Relaxed crystal structures

Cu4S5 (I-42m), relaxed in r2SCAN+rVV10:
{"group": "I-42m", "cell": {"a": 6.799, "c": 5.981}, "sites": [["Cu", "8i", 0.199, 0.199, 0.2134], ["S", "2a", 0, 0, 0], ["S", "8g", 0.3436, 0, 0.5]]}

In4S5 (I4/m), relaxed in r2SCAN+rVV10:
{"group": "I4/m", "cell": {"a": 8.534, "c": 5.441}, "sites": [["In", "8h", 0.0958, 0.2928, 0], ["S", "2a", 0, 0, 0], ["S", "8h", 0.1952, 0.6015, 0]]}

Cu4S5 (R3m), relaxed in r2SCAN+rVV10:
{"group": "R3m", "cell": {"a": 3.717, "c": 37.789}, "sites": [["Cu", "3a", 0, 0, 0], ["Cu", "3a", 0, 0, 0.7713], ["Cu", "3a", 0, 0, 0.1727], ["Cu", "3a", 0, 0, 0.893], ["S", "3a", 0, 0, 0.3641], ["S", "3a", 0, 0, 0.4188], ["S", "3a", 0, 0, 0.8319], ["S", "3a", 0, 0, 0.5807], ["S", "3a", 0, 0, 0.6355]]}

Ag4S5 (P3m1), no spin, relaxed in r2SCAN+rVV10:
{"group": "P3m1", "cell": {"a": 3.644, "c": 15.743}, "sites": [["S", "1a", 0, 0, 0], ["Ag", "1b", "1/3", "2/3", 0.085], ["S", "1b", "1/3", "2/3", 0.2365], ["Ag", "1c", "2/3", "1/3", 0.3248], ["S", "1a", 0, 0, 0.4124], ["Ag", "1a", 0, 0, 0.5642], ["S", "1b", "1/3", "2/3", 0.6454], ["Ag", "1b", "1/3", "2/3", 0.797], ["S", "1c", "2/3", "1/3", 0.882]]}

Ge4S5 (I4/m), relaxed in r2SCAN+rVV10:
{"group": "I4/m", "cell": {"a": 8.258, "c": 5.117}, "sites": [["Ge", "8h", 0.0874, 0.292, 0], ["S", "2a", 0, 0, 0], ["S", "8h", 0.1919, 0.6044, 0]]}

Ge4S5 (P-3m1), relaxed in r2SCAN+rVV10:
{"group": "P-3m1", "cell": {"a": 3.628, "c": 15.42}, "sites": [["S", "1a", 0, 0, 0], ["Ge", "2d", "1/3", "2/3", 0.103], ["S", "2d", "1/3", "2/3", 0.8097], ["Ge", "2c", 0, 0, 0.3245], ["S", "2d", "1/3", "2/3", 0.4056]]}

Ge4S5 (P-3m1), relaxed in PBEsol:
{"group": "P-3m1", "cell": {"a": 3.618, "c": 15.077}, "sites": [["S", "1a", 0, 0, 0], ["Ge", "2d", "1/3", "2/3", 0.1054], ["S", "2d", "1/3", "2/3", 0.8005], ["Ge", "2c", 0, 0, 0.3199], ["S", "2d", "1/3", "2/3", 0.4037]]}

Ge4S5 (C2/m), relaxed in r2SCAN+rVV10:
{"group": "C2/m", "cell": {"a": 12.173, "b": 3.677, "c": 9.142, "beta": 120.24}, "sites": [["Ge", "4i", 0.1973, 0, 0.8135], ["Ge", "4i", 0.3931, 0, 0.5967], ["S", "2c", 0, 0, 0.5], ["S", "4i", 0.196, 0, 0.3089], ["S", "4i", 0.3959, 0, 0.1055]]}

Bi4S5 (I4/m), relaxed in r2SCAN+rVV10:
{"group": "I4/m", "cell": {"a": 9.145, "c": 5.824}, "sites": [["Bi", "8h", 0.0942, 0.2929, 0], ["S", "2a", 0, 0, 0], ["S", "8h", 0.1852, 0.5999, 0]]}

Ge4S5 (Immm), relaxed in r2SCAN+rVV10:
{"group": "Immm", "cell": {"a": 3.645, "b": 5.179, "c": 18.44}, "sites": [["Ge", "4i", 0, 0, 0.4059], ["Ge", "4i", 0, 0, 0.1899], ["S", "2d", 0.5, 0, 0.5], ["S", "4j", 0.5, 0, 0.102], ["S", "4j", 0.5, 0, 0.3043]]}
